Relaxed structures: amorphous SiO2/HfO2 with an oxide layer of 75% Na and 25% Nb

Each slab has the added oxide between SiO2 below and HfO2 above. Learned potentials melted, quenched and relaxed it. DFT then relaxed only its middle, for up to 12 steps.

A slab (Hf24Na6Nb2O104Si24), relaxed in r2SCAN:
160
Lattice="10.5 0 0 0 10.5 0 0 0 29" pbc="T T F"
O 8.064 9.692 5.355
O 6.904 7.275 5.596
O 8.141 2.042 5.796
O 1.685 6.778 5.866
O 9.667 7.594 5.87
O 1.143 9.414 5.86
O 4.306 6.373 5.992
Si 8.178 8.204 6.06
O 1.596 1.596 6.174
O 2.412 4.269 6.234
Si 8.206 0.493 6.35
Si 0.683 7.931 6.394
O 10.346 3.455 6.549
Si 2.838 5.842 6.52
Si 5.647 7.048 6.648
Si 0.858 0.258 6.742
Si 1.409 3.101 6.807
O 9.749 0.4 6.864
Si 8.802 3.103 6.873
O 8.108 4.556 7.048
O 6.993 0.261 7.445
O 5.395 8.51 7.378
O 7.948 8.412 7.681
O 6.148 6.028 7.797
O 0.767 7.976 8.024
O 2.857 6.079 8.114
Si 6.639 9.309 8.113
O 8.52 2.298 8.269
O 1.36 10.481 8.265
O 1.627 2.932 8.394
Si 7.375 5.182 8.365
Na 0.003 5.983 9.143
Si 0.899 9.18 9.115
O 6.852 3.969 9.299
O 8.388 5.981 9.287
Si 3.209 5.614 9.633
Si 7.875 2.774 9.695
O 6.379 9.415 9.677
Si 2.241 2.841 9.888
O 3.369 4.012 9.856
O 2.329 9.058 9.906
O 2.809 1.361 10.231
O 4.538 6.298 10.195
O 10.291 9.324 10.269
O 7.101 1.623 10.496
O 1.905 6.165 10.483
O 9.038 3.293 10.726
Si 2.816 10.334 10.828
O 1.105 3.35 10.914
Si 5.791 9.329 11.181
O 4.295 9.924 11.228
Na 7.887 5.761 11.502
O 5.963 7.804 11.694
Si 10.258 3.222 11.808
Si 4.85 6.629 11.776
Si 0.342 9.363 11.85
Si 1.94 6.736 12.038
O 1.681 10.289 11.999
Si 6.779 1.376 12.085
O 0.763 7.838 12.186
O 6.57 10.28 12.2
O 3.444 7.238 12.323
O 5.581 2.36 12.53
O 5.435 5.307 12.481
O 0.006 1.893 12.679
O 9.929 4.443 12.834
O 9.662 9.944 12.757
O 8.05 1.644 13.02
O 1.658 5.54 13.034
Si 9.434 0.931 13.443
Nb 5.306 3.779 13.851
Si 0.411 5.138 14.003
O 5.055 7.864 14.561
O 3.752 3.395 14.686
O 10.181 6.381 14.677
O 9.63 0.793 15.01
O 6.554 3.159 14.989
O 1.023 4.109 15.089
O 5.606 5.445 15.134
O 2.996 6.111 15.444
Si 4.525 6.633 15.449
O 6.769 0.064 15.589
Na 1.458 0.714 16.001
Hf 5.426 9.222 16.049
O 3.51 9.75 16.12
Nb 2.557 4.215 16.31
O 8.482 4.965 16.335
O 8.27 8.273 16.32
Hf 9.44 6.684 16.543
Hf 8.588 10.249 16.458
Hf 6.657 4.434 16.67
Na 4.541 1.441 16.955
O 4.605 7.361 16.97
O 2.416 2.507 17.091
O 10.484 9.855 17.112
O 4.379 4.664 17.245
O 0.82 7.227 17.26
Hf 2.555 8.274 17.282
O 1.649 4.764 17.827
O 6.374 2.902 17.916
O 6.626 6.063 18
O 5.702 9.718 17.984
O 8.462 0.36 18.415
O 2.07 9.646 18.512
O 9.435 6.086 18.641
Hf 4.641 5.923 18.845
O 2.93 7.011 18.874
Hf 0.126 9.866 19.08
Hf 0.952 6.273 19.227
O 3.666 1.772 19.257
Hf 2.068 2.983 19.288
O 8.538 8.483 19.404
Hf 6.99 9.826 19.443
Hf 5.278 2.869 19.568
Hf 7.723 6.666 19.596
Na 8.888 2.445 19.744
O 3.624 4.294 19.662
O 0.638 1.256 19.817
Na 3.666 10.118 19.893
O 6.075 4.783 20.047
O 6.048 7.91 19.995
O 0.577 8.088 20.031
O 6.14 1.089 20.096
O 0.735 4.439 20.078
O 2.129 2.849 21.657
O 7.385 2.846 21.665
O 2.134 6.345 21.657
O 7.385 6.339 21.662
O 2.129 9.842 21.656
O 7.379 9.849 21.664
O 10.099 9.845 21.849
O 4.855 2.845 21.85
O 10.105 2.849 21.861
O 4.857 6.345 21.858
O 10.106 6.349 21.854
O 4.853 9.848 21.859
Hf 0.715 1.095 22.137
Hf 5.97 1.097 22.148
Hf 0.72 4.599 22.142
Hf 5.972 4.595 22.145
Hf 0.719 8.099 22.139
Hf 5.968 8.097 22.145
Hf 3.382 2.845 23.241
Hf 3.381 6.344 23.245
Hf 8.635 6.346 23.247
Hf 3.379 9.845 23.244
Hf 8.633 9.845 23.245
Hf 8.633 2.846 23.252
O 2.083 1.095 23.609
O 7.336 1.1 23.624
O 2.084 4.601 23.619
O 7.336 4.595 23.623
O 2.086 8.097 23.614
O 7.338 8.095 23.615
O 4.524 1.1 23.669
O 9.777 1.091 23.665
O 4.526 4.591 23.664
O 9.78 4.601 23.67
O 4.527 8.095 23.669
O 9.78 8.098 23.667

A slab (Hf24Na6Nb2O104Si24), relaxed in r2SCAN:
160
Lattice="10.5 0 0 0 10.5 0 0 0 29" pbc="T T F"
O 3.106 8.949 5.412
O 0.48 10.253 5.441
O 5.95 8.423 5.563
O 4.925 0.256 5.893
O 8.492 9.428 6
O 8.967 1.576 6.141
Si 4.584 9.181 6.09
Si 1.683 9.349 6.135
O 7.892 6.78 6.238
Si 9.61 0.079 6.319
Si 7.364 8.308 6.407
O 0.907 7.991 6.528
O 6.48 2.259 6.655
O 8.209 4.13 6.831
O 10.202 5.732 6.951
Si 5.309 1.259 7.096
Si 8.014 2.541 7.063
Si 8.597 5.654 7.182
O 2.145 10.183 7.447
O 3.987 2.076 7.465
Si 0.682 6.831 7.607
O 4.511 8.769 7.684
O 10.131 0.107 7.877
O 2.105 6.207 7.978
O 7.072 8.589 7.99
Si 1.116 0.447 8.44
O 5.833 0.377 8.359
O 1.533 2.036 8.425
O 8.243 2.182 8.635
Si 5.747 9.278 8.629
Si 3.064 2.583 8.663
O 3.358 4.165 8.731
O 8.265 6.064 8.732
O 0.012 7.313 9.011
Si 2.675 5.5 9.298
Si 9.124 6.921 9.819
O 1.279 10.184 9.845
O 3.513 1.827 10.004
O 5.576 8.573 10.056
Na 9.352 10.087 10.075
O 1.472 4.845 10.208
Si 8.394 2.484 10.261
O 8.231 8.202 10.314
O 3.601 6.308 10.393
O 8.731 4.036 10.601
O 9.47 1.538 10.904
O 6.902 2.412 10.982
Si 6.865 8.776 11.037
O 6.94 10.404 10.964
O 9.57 6.261 11.21
Si 1.75 9.72 11.331
O 2.75 8.464 11.405
Si 3.327 1.784 11.599
Si 1.651 4.463 11.776
Si 6.384 1.173 11.866
Si 9.284 4.814 11.9
Si 3.222 6.981 11.88
O 2.33 0.568 12.028
O 0.392 9.18 11.978
O 4.793 1.45 12.144
O 2.681 3.218 12.07
O 0.206 4.113 12.383
O 2.186 5.836 12.49
O 6.603 8.26 12.487
Na 9.886 1.175 13.025
O 8.415 4.907 13.245
O 4.151 7.18 13.195
O 8.79 9.554 13.177
O 6.965 0.932 13.337
Si 10.206 8.83 13.425
O 10.154 7.302 13.871
Na 6.543 3.829 14.128
Nb 7.064 9.435 14.065
O 5.183 9.318 14.391
O 0.437 9.78 14.518
Si 4.208 8.045 14.642
Na 1.899 5.687 15.004
Hf 8.992 6.028 14.985
O 7.544 7.873 14.965
O 2.73 8.532 15.017
O 4.829 1.531 15.549
O 7.411 0.047 15.7
O 10.355 4.962 15.806
O 7.215 5.247 15.829
O 4.849 7.189 15.879
O 7.215 2.634 16.044
Si 6.327 1.276 16.082
Na 9.747 2.824 16.166
O 3.615 4.47 16.19
Nb 1.159 9.015 16.185
O 1.493 1.799 16.35
O 0.954 7.268 16.504
Hf 3.399 2.571 16.609
Hf 6.768 7.099 16.755
O 8.852 6.839 16.932
O 10.08 9.858 17.121
O 6.277 0.697 17.616
Hf 6.865 4.001 17.567
O 2.093 9.733 17.691
O 5.112 2.954 17.898
O 1.839 5.012 17.937
Hf 3.806 5.783 17.92
Hf 10.413 5.906 17.877
O 7.099 8.566 18.014
Hf 8.126 10.26 17.957
O 9.253 1.565 18.145
O 8.881 4.356 18.064
O 5.891 5.755 18.05
Hf 0.835 0.966 18.166
O 2.748 2.233 18.507
O 3.443 7.555 18.677
O 0.469 7.45 19.076
Hf 5.57 1.486 19.358
O 7.145 3.071 19.451
Hf 1.999 3.8 19.542
Hf 1.897 8.587 19.533
O 0.533 2.392 19.597
Hf 9.186 3.107 19.635
Na 5.441 8.521 19.591
O 3.733 4.924 19.745
O 4.156 0.162 19.828
O 7.282 0.249 19.784
O 0.175 4.853 19.835
O 0.643 10.233 19.793
O 2.117 1.577 21.436
O 5.618 1.577 21.44
O 9.118 1.578 21.439
O 2.119 6.829 21.445
O 5.618 6.825 21.443
O 9.122 6.829 21.442
O 2.122 4.302 21.635
O 5.62 4.298 21.636
O 9.121 4.302 21.64
O 5.622 9.549 21.634
O 2.121 9.55 21.638
O 9.12 9.55 21.636
Hf 0.37 0.165 21.921
Hf 3.872 0.163 21.92
Hf 7.372 0.165 21.923
Hf 0.371 5.417 21.927
Hf 3.872 5.416 21.925
Hf 7.371 5.414 21.924
Hf 2.121 2.827 23.022
Hf 5.62 2.826 23.026
Hf 9.121 2.827 23.026
Hf 2.12 8.079 23.03
Hf 5.62 8.078 23.026
Hf 9.12 8.078 23.027
O 0.37 1.532 23.393
O 3.87 1.531 23.39
O 7.371 1.531 23.397
O 0.373 3.972 23.45
O 3.87 3.973 23.45
O 0.369 6.783 23.401
O 3.872 6.782 23.398
O 7.371 6.782 23.396
O 0.37 9.226 23.449
O 7.369 3.972 23.451
O 3.872 9.224 23.45
O 7.369 9.223 23.451

A slab (Hf24Na6Nb2O104Si24), relaxed in r2SCAN:
160
Lattice="10.5 0 0 0 10.5 0 0 0 29" pbc="T T F"
O 5.563 3.87 5.472
O 8.309 4.967 5.486
O 2.836 3.386 5.706
O 0.028 6.51 5.745
O 0.514 9.245 5.861
O 0.252 3.848 5.969
O 1.137 1.319 6.163
Si 7.028 4.199 6.173
Si 9.777 5.136 6.208
Si 4.324 3.213 6.348
O 6.629 0.207 6.366
O 9.182 0.542 6.385
O 7.637 2.713 6.382
Si 1.472 2.885 6.442
O 4.456 1.588 6.476
O 4.326 9.26 6.525
Si 0.607 7.782 6.575
Si 0.201 0.11 6.696
Si 5.103 0.162 6.918
Si 7.81 1.194 6.881
O 2.194 7.564 6.894
O 6.644 5.121 7.469
Si 3.623 8.075 7.464
O 4.559 6.758 7.678
O 4.365 4.037 7.77
O 9.522 5.233 7.795
O 10.154 7.907 7.899
O 1.792 2.909 8.034
Si 5.218 5.362 8.237
O 0.399 10.289 8.318
O 5.194 0.178 8.526
O 7.838 1.337 8.483
Na 7.807 7.129 8.856
O 3.38 8.829 8.89
Si 10.381 8.952 9.131
Si 9.676 4.875 9.37
Si 2.026 3.6 9.551
O 8.472 3.804 9.555
O 0.628 4.355 9.736
O 5.663 5.434 9.746
Si 4.261 9.913 9.683
Si 7.836 2.326 9.764
O 8.84 9.165 9.768
O 3.232 4.665 10.055
O 9.478 6.226 10.233
O 6.291 2.482 10.269
O 0.707 8.189 10.252
O 3.148 0.181 10.519
O 2.142 2.424 10.592
O 5.244 9.198 10.718
O 8.738 1.702 10.945
Si 4.513 5.248 10.912
O 7.14 7.694 11.229
Si 8.331 8.851 11.322
Si 0.033 7.018 11.383
O 4.533 6.733 11.521
Si 2.844 1.36 11.58
O 1.529 6.363 11.723
Si 5.663 2.638 11.775
Si 5.566 7.993 11.754
O 4.336 1.813 12.049
O 5.239 4.216 11.954
O 9.576 8.227 12.107
O 7.759 10.143 12.105
Si 8.18 1.187 12.384
O 9.984 5.939 12.726
O 1.907 1.09 12.838
O 6.857 2.112 12.759
Na 7.728 5.554 12.779
O 1.201 3.859 12.936
Si 1.025 5.453 13.032
O 5.631 8.322 13.274
O 9.304 1.357 13.498
Hf 0.584 2.228 13.911
O 1.72 5.997 14.369
Na 9.179 7.416 14.66
O 8.12 5.462 14.893
O 2.384 9.008 14.98
O 4.692 10.249 15.143
O 10.098 3.558 15.235
O 4.2 7.053 15.286
Nb 5.377 8.534 15.275
O 7.316 8.667 15.415
O 0.935 1.457 15.685
Na 5.702 1.788 15.737
Si 8.661 4.266 15.725
Nb 2.26 7.323 15.665
Na 8.731 0.798 15.852
O 3.424 2.337 15.95
Hf 2.867 0.388 15.992
O 7.631 3.04 16.035
O 0.359 7.585 16.114
Hf 0.46 3.022 17.188
O 5.51 8.31 17.216
O 1.962 4.339 17.33
O 9.207 4.55 17.312
O 1.81 9.745 17.43
O 6.965 0.36 17.451
Hf 7.423 8.818 17.461
O 9.324 9.73 17.45
O 3.989 0.541 17.615
O 2.491 7.036 17.595
O 5.595 2.691 17.915
Hf 0.325 8.446 17.899
O 9.396 1.995 18.021
Hf 3.595 2.907 17.974
O 8.537 7.268 18.133
Hf 7.518 3.031 18.162
O 1.721 1.911 18.253
Hf 1.995 5.556 18.972
Hf 8.912 0.383 19.149
Hf 5.556 0.641 19.088
Hf 9.224 5.701 19.126
Hf 2.444 0.224 19.153
O 0.416 6.935 19.245
Na 5.008 7.258 19.275
O 0.342 4.356 19.444
O 3.667 4.519 19.366
O 7.586 4.516 19.481
O 7.347 9.514 19.532
O 7.363 1.684 19.633
O 4.04 9.533 19.627
O 0.355 9.878 19.566
O 3.88 1.737 19.672
O 2.133 0.341 21.212
O 5.638 0.339 21.211
O 9.136 0.343 21.212
O 2.142 5.591 21.225
O 5.641 5.591 21.225
O 9.144 5.596 21.231
O 2.137 3.065 21.416
O 5.64 3.064 21.413
O 9.139 3.068 21.42
O 2.142 8.312 21.409
O 5.64 8.31 21.409
O 9.141 8.314 21.417
Hf 0.39 4.182 21.712
Hf 3.889 4.18 21.705
Hf 7.389 4.182 21.71
Hf 0.391 9.43 21.693
Hf 3.89 9.428 21.691
Hf 7.389 9.427 21.695
Hf 2.136 1.59 22.799
Hf 5.638 1.59 22.798
Hf 9.137 1.59 22.801
Hf 2.143 6.845 22.807
Hf 5.64 6.843 22.808
Hf 9.143 6.847 22.813
O 0.385 0.295 23.168
O 3.888 0.297 23.163
O 7.386 0.295 23.168
O 0.387 2.736 23.234
O 3.887 2.737 23.229
O 7.386 2.737 23.232
O 0.398 5.549 23.188
O 3.893 5.548 23.18
O 7.391 5.548 23.185
O 0.394 7.993 23.227
O 3.891 7.993 23.227
O 7.389 7.991 23.229

A slab (Hf24Na6Nb2O104Si24), relaxed in r2SCAN:
160
Lattice="10.5 0 0 0 10.5 0 0 0 29" pbc="T T F"
O 8.124 0.929 5.469
O 7.974 6.078 5.613
O 0.269 1.223 5.741
O 9.106 3.44 5.669
O 7.489 8.835 5.686
O 5.513 0.102 5.782
Si 9.298 1.867 6.107
Si 7.098 10.354 6.13
O 2.879 0.58 6.281
O 4.642 2.486 6.374
Si 8.251 4.642 6.391
O 5.643 7.14 6.406
Si 7.268 7.373 6.366
O 1.047 9.253 6.545
O 6.774 4.021 6.591
O 4.247 4.987 6.628
Si 1.318 0.357 6.661
Si 4.408 0.924 6.665
O 2.831 7.26 6.725
Si 4.265 6.544 7.048
Si 5.257 3.793 7.06
Si 1.547 7.996 7.452
O 7.22 0.104 7.742
O 9.171 1.807 7.727
O 0.276 7.023 7.734
O 9.016 5.047 7.78
O 8.074 7.434 7.8
O 1.049 0.831 8.198
O 4.71 0.629 8.255
Si 9.333 6.546 8.354
O 5.75 8.758 8.559
O 5.366 3.629 8.673
O 4.401 6.579 8.67
Si 6.03 10.327 8.796
Si 10.263 1.562 8.879
O 2.059 8.61 8.859
O 2.837 3.448 9.232
O 0.185 2.984 9.498
Si 5.159 7.668 9.566
Si 4.329 3.611 9.93
O 9.631 0.607 10.023
O 9.381 6.446 9.982
Na 8.382 4.024 10.236
O 6.426 0.042 10.327
Si 1.596 3.271 10.279
O 6.393 7.071 10.398
Si 2.542 8.627 10.395
O 4.143 8.456 10.536
O 4.766 2.268 10.718
O 1.258 4.675 10.967
O 4.337 4.818 11.016
O 1.948 7.27 10.997
O 2.148 9.983 11.128
O 9.813 8.728 11.188
O 1.864 2.092 11.329
Si 9.589 10.324 11.449
Si 9.501 7.165 11.48
O 7.19 3.022 11.759
Si 1.604 5.966 11.852
Si 6.614 10.322 11.928
Si 5.73 2.488 12.017
Si 6.547 7.277 12.005
O 8.189 0.021 12.213
Si 1.797 0.688 12.19
O 8.112 6.965 12.276
O 0.113 6.411 12.411
O 6.214 8.826 12.413
O 0.174 0.449 12.453
O 5.791 0.968 12.726
O 5.48 6.33 12.698
Si 4.412 5.041 12.791
O 2.787 5.602 12.881
O 4.856 3.435 13.03
O 2.493 0.704 13.58
Na 8.014 2.793 13.943
O 4.511 5.25 14.536
Na 4.182 7.568 14.628
Na 4.053 1.788 14.703
O 7.741 4.93 14.747
Na 0.662 1.21 15.017
Na 10.432 4.594 15.649
O 9.32 2.43 15.657
O 2.281 3.262 15.701
O 6.045 7.092 15.75
Nb 6.496 5.213 15.938
O 5.311 3.48 15.997
Nb 3.431 4.676 16.019
O 2.405 6.281 16.091
O 4.648 5.77 17.332
O 0.46 1.066 17.439
O 3.829 1.147 17.434
O 7.212 1.223 17.498
Hf 9.113 2.289 17.543
O 7.303 3.808 17.475
O 7.51 6.257 17.51
O 3.82 8.555 17.521
O 0.281 8.81 17.546
O 0.149 6.316 17.554
O 0.342 3.607 17.664
Hf 1.915 7.54 17.737
O 7.4 8.829 17.677
Hf 5.577 2.374 17.828
O 3.613 3.681 17.805
Hf 5.702 7.586 17.801
Hf 2.034 2.309 17.964
Hf 9.091 7.578 18.07
Hf 3.843 10.168 19.022
O 9.097 0.82 19.139
Hf 0.319 4.931 19.137
O 2.232 6.084 19.068
Hf 0.346 10.237 19.063
Hf 7.296 10.321 19.08
Hf 7.427 4.967 19.179
Hf 4.017 5.076 19.226
O 5.513 0.885 19.323
O 2.122 0.827 19.36
O 5.708 6.253 19.444
O 5.621 3.618 19.516
O 9.05 3.618 19.515
O 9.081 6.176 19.519
O 2.066 8.797 19.477
O 5.55 8.895 19.497
O 1.975 3.559 19.638
O 9.144 8.855 19.608
O 0.339 4.732 21.241
O 3.836 4.74 21.238
O 7.335 4.742 21.241
O 0.335 9.982 21.237
O 3.835 9.989 21.233
O 7.335 9.989 21.236
O 0.337 2.206 21.431
O 3.836 2.214 21.434
O 7.339 2.215 21.429
O 0.336 7.456 21.422
O 3.837 7.463 21.436
O 7.335 7.463 21.434
Hf 2.086 3.328 21.723
Hf 5.587 3.332 21.719
Hf 9.089 3.33 21.722
Hf 2.085 8.576 21.715
Hf 5.585 8.58 21.721
Hf 9.086 8.578 21.716
Hf 0.335 0.738 22.822
Hf 3.835 0.741 22.819
Hf 7.336 0.745 22.818
Hf 0.336 5.993 22.82
Hf 3.835 5.991 22.825
Hf 7.335 5.995 22.825
O 5.588 1.892 23.244
O 9.086 1.891 23.248
O 2.088 4.699 23.195
O 5.584 4.701 23.193
O 9.086 4.701 23.194
O 2.081 7.141 23.246
O 9.089 7.143 23.245
O 2.084 9.946 23.187
O 9.085 9.948 23.189
O 5.583 9.951 23.19
O 2.084 1.888 23.252
O 5.586 7.143 23.253

A slab (Hf24Na6Nb2O104Si24), relaxed in r2SCAN:
160
Lattice="10.5 0 0 0 10.5 0 0 0 28" pbc="T T F"
O 4.651 5.591 5.041
O 7.371 4.934 5.069
O 1.428 1.684 5.316
O 9.384 2.866 5.311
O 2.756 3.813 5.277
O 6.246 7.569 5.256
O 9.777 0.232 5.58
Si 6.162 5.963 5.558
O 4.251 1.66 5.743
Si 10.389 1.69 5.885
O 6.855 2.518 5.921
Si 8.045 3.649 5.897
Si 3.29 5.213 5.86
O 2.093 6.323 5.872
O 6.211 10.37 5.882
Si 2.782 2.344 5.965
O 8.3 8.687 6.029
O 0.492 8.458 6.219
Si 6.706 8.83 6.202
Si 5.757 1.38 6.356
Si 9.676 9.382 6.464
Si 1.117 7.121 6.91
O 6.214 5.723 7.163
O 8.59 4.231 7.337
O 3.717 4.89 7.39
O 10.267 6.33 7.396
O 10.495 1.789 7.516
O 2.528 2.356 7.584
O 6.161 8.542 7.698
O 5.701 1.542 7.969
O 9.468 9.701 8.035
O 0.676 4.146 8.201
Si 9.78 4.975 8.163
Si 5.046 5.304 8.195
O 2.06 7.514 8.182
Si 1.121 2.605 8.358
O 5.486 4.043 9.109
O 4.874 6.64 9.118
Si 5.321 8.239 9.067
O 4.072 9.265 9.219
Si 5.825 2.437 9.296
Si 10.4 9.68 9.407
O 1.512 10.083 9.361
O 9.166 5.214 9.608
Si 1.333 7.243 9.689
O 10.443 8.103 9.753
O 1.323 2.286 9.891
O 7.311 2.415 9.962
O 0.988 5.796 10.237
Si 2.803 9.497 10.237
O 4.766 1.821 10.36
O 6.228 8.4 10.402
O 9.751 0.053 10.62
O 2.366 7.968 10.721
Si 10.004 5.147 11.034
Na 6.418 5.504 11.28
Si 1.491 2.795 11.394
Si 7.631 2.903 11.5
O 8.495 4.243 11.645
O 3.114 10.246 11.603
O 3.045 3.116 11.791
O 0.523 4.042 11.781
Si 4.556 2.377 11.874
O 9.795 6.496 11.93
Si 6.291 8.438 12.033
Si 9.831 0.762 12.087
O 6.054 3.206 12.085
O 0.737 1.617 12.25
O 8.459 1.686 12.23
O 7.927 8.456 12.312
O 5.59 7.112 12.669
O 5.673 9.697 12.792
Na 1.427 7.317 12.919
Si 8.84 7.287 12.964
O 4.449 1.488 13.176
O 9.811 10.324 13.384
O 7.814 6.218 13.621
Hf 3.77 10.054 13.565
Na 0.677 3.166 14.046
O 1.852 9.278 14.003
Na 7.574 10.262 14.135
O 9.825 7.629 14.213
Hf 5.787 6.691 14.7
O 4.297 5.335 14.928
O 4.365 8.424 14.987
Na 5.22 2.235 15.101
Nb 0.404 9.985 15.082
O 0.89 1.25 15.186
O 10.362 4.708 15.324
O 3.611 0.509 15.392
Hf 8.909 6.077 15.428
O 7.09 7.997 15.522
O 7.158 5.025 15.562
O 9.278 10.021 16.132
O 2.429 3.359 16.326
O 6.517 0.443 16.398
Hf 3.862 9.397 16.706
O 1.673 9.815 16.719
Hf 3.79 4.843 16.753
Hf 2.169 1.396 16.853
O 9.2 7.486 16.882
O 1.931 5.817 16.975
O 5.48 6.129 17.045
Hf 7.604 9.188 17.073
O 5.12 3.331 17.193
Hf 0.561 4.23 17.161
Hf 6.906 4.361 17.442
O 9.022 5.042 17.405
O 5.576 8.894 17.628
O 0.61 2.323 17.771
O 3.863 0.697 17.953
Hf 5.986 1.242 18.113
O 7.442 2.604 18.075
O 3.426 8.093 18.326
Na 9.206 1.386 18.418
Nb 9.119 6.672 18.601
Hf 1.924 6.855 18.688
Hf 5.416 7.172 18.693
O 7.531 7.821 18.71
O 3.758 5.552 18.94
O 0.151 7.787 18.938
O 7.309 10.478 18.923
O 0.37 5.241 19.006
O 7.169 5.44 19.085
O 2.038 1.239 20.674
O 5.533 1.237 20.668
O 9.042 1.24 20.666
O 2.039 6.487 20.67
O 5.536 6.488 20.67
O 9.039 6.491 20.668
O 2.037 3.966 20.864
O 5.534 3.967 20.859
O 9.036 3.969 20.861
O 2.039 9.214 20.862
O 5.535 9.216 20.866
O 9.038 9.22 20.862
Hf 0.286 5.085 21.154
Hf 3.785 5.086 21.155
Hf 7.285 5.086 21.153
Hf 0.29 10.337 21.155
Hf 3.786 10.335 21.159
Hf 7.287 10.334 21.153
Hf 5.534 2.5 22.249
Hf 9.036 2.499 22.248
Hf 9.038 7.752 22.25
Hf 2.036 2.501 22.256
Hf 5.536 7.749 22.254
Hf 2.037 7.75 22.253
O 0.287 1.211 22.625
O 3.788 1.212 22.628
O 7.287 1.21 22.619
O 0.287 6.462 22.622
O 3.786 6.461 22.625
O 7.288 6.461 22.622
O 7.283 3.65 22.675
O 0.284 3.652 22.679
O 3.786 3.653 22.681
O 0.287 8.904 22.68
O 3.785 8.902 22.686
O 7.287 8.902 22.679

A slab (Hf24Na6Nb2O104Si24), relaxed in r2SCAN:
160
Lattice="10.5 0 0 0 10.5 0 0 0 29" pbc="T T F"
O 0.847 8.879 5.321
O 0.932 1.259 5.537
O 0.265 6.257 5.648
O 2.784 7.264 5.664
Si 1.23 7.497 6.092
O 1.045 3.868 6.242
Si 0.783 10.255 6.173
O 8.918 4.305 6.31
O 5.348 8.243 6.274
O 4.71 5.647 6.401
Si 4.135 7.156 6.521
Si 10.377 4.962 6.555
Si 1.398 2.364 6.666
O 9.794 10.191 6.769
O 8.168 1.87 6.892
O 2.973 2.084 6.968
O 4.761 0.127 7.058
O 6.418 3.913 7.089
O 2.071 10.156 7.191
Si 7.937 3.423 7.265
Si 5.804 9.42 7.342
O 7.31 9.97 7.274
Si 8.584 0.428 7.516
Si 3.33 0.616 7.597
Si 5.347 4.935 7.717
O 1.03 7.616 7.721
O 0.608 2.029 8.047
O 10.328 5.417 8.117
O 3.703 7.353 8.079
O 4.253 4.157 8.626
O 5.888 6.121 8.739
O 8.192 3.64 8.839
O 5.713 8.797 8.846
Si 0.256 6.779 8.886
O 9.165 0.664 9.038
Si 4.938 7.411 9.136
O 3.46 0.611 9.205
Na 0.49 9.961 9.38
O 1.992 3.745 9.485
Si 0.86 2.6 9.562
O 9.467 7.545 9.569
Si 3.508 3.878 10.007
O 1.28 6.508 10.095
Si 8.718 3.879 10.305
O 10.249 3.382 10.401
O 1.433 1.424 10.526
Na 7.748 9.938 10.515
O 4.376 7.466 10.623
Si 3.042 1.122 10.687
O 8.568 5.418 10.711
O 3.889 2.512 10.78
O 3.689 4.99 11.141
Si 8.921 6.96 11.054
O 1.308 9.024 11.131
Si 1.208 7.513 11.439
O 8.019 2.989 11.466
O 7.655 7.731 11.641
Si 3.877 6.459 11.796
O 3.341 0.304 12.035
O 10.223 7.059 12.06
O 2.402 6.846 12.377
Na 1.168 4.214 12.514
O 5.009 6.457 12.909
Si 8.41 3.269 13.01
O 9.456 4.557 13.202
O 6.417 9.509 13.415
Hf 6.527 7.59 13.519
O 2.342 2.495 13.661
O 6.995 3.816 13.654
O 9.07 2.048 13.808
Nb 3.1 0.898 13.877
O 8.217 6.767 14.293
O 4.739 1.649 14.418
Si 9.235 5.54 14.518
Na 9.557 8.621 14.948
Hf 6.117 0.226 15.003
O 0.161 6.1 15.032
O 4.169 9.697 14.955
O 1.815 0.187 15.169
Na 3.679 3.893 15.188
Si 7.095 3.76 15.268
O 5.557 7.616 15.367
O 8.111 10.306 15.389
O 7.12 2.188 15.643
O 8.557 4.465 15.599
O 2.772 7.408 15.732
Hf 9.061 1.448 15.772
Si 4.191 8.327 15.839
O 5.926 4.599 15.981
O 0.543 2.335 16.178
Nb 1.287 6.589 16.59
O 1.77 4.784 16.794
O 5.712 0.213 16.945
Hf 1.455 0.749 17.012
O 10.486 7.948 16.956
O 10.074 10.491 17.226
O 4.151 8.65 17.452
O 8.892 2.555 17.55
Si 5.821 4.706 17.633
Hf 0.243 3.658 17.728
O 4.359 5.333 17.82
O 9.95 5.486 17.822
O 3.189 1.661 17.891
O 5.955 3.185 18.124
Hf 5.355 1.323 18.406
O 6.978 5.601 18.355
O 1.97 7.062 18.557
Hf 10.4 8.964 18.668
O 1.699 9.791 18.678
O 0.661 1.875 18.796
Hf 3.379 8.79 19.2
O 7.08 0.836 19.258
Hf 8.815 1.7 19.341
O 1.595 4.127 19.307
Hf 3.141 5.489 19.33
Hf 8.685 5.565 19.301
Hf 2.447 2.343 19.617
Na 6.957 9.129 19.733
O 4.333 0.05 19.813
O 9.366 3.703 19.845
O 9.476 7.364 19.778
O 4.025 3.611 19.937
O 9.612 10.439 19.892
O 4.264 7.136 19.95
O 3.036 1.913 21.53
O 8.284 1.912 21.527
O 3.031 5.405 21.532
O 8.281 5.405 21.534
O 3.035 8.904 21.534
O 8.283 8.902 21.532
O 0.309 1.908 21.727
O 5.56 1.907 21.722
O 0.307 5.407 21.735
O 5.558 5.406 21.729
O 0.309 8.904 21.73
O 5.559 8.905 21.727
Hf 4.447 0.157 22.016
Hf 9.697 0.156 22.014
Hf 4.443 3.656 22.015
Hf 9.694 3.656 22.019
Hf 4.444 7.154 22.016
Hf 9.694 7.156 22.022
Hf 1.781 1.907 23.114
Hf 7.031 1.907 23.111
Hf 1.78 5.405 23.119
Hf 7.029 5.405 23.117
Hf 1.78 8.905 23.117
Hf 7.029 8.905 23.115
O 0.634 0.157 23.54
O 3.074 0.158 23.486
O 5.884 0.158 23.54
O 8.323 0.159 23.481
O 0.631 3.655 23.546
O 3.072 3.656 23.489
O 5.881 3.655 23.54
O 8.323 3.655 23.491
O 0.631 7.158 23.55
O 3.071 7.155 23.487
O 5.881 7.157 23.543
O 8.321 7.156 23.492
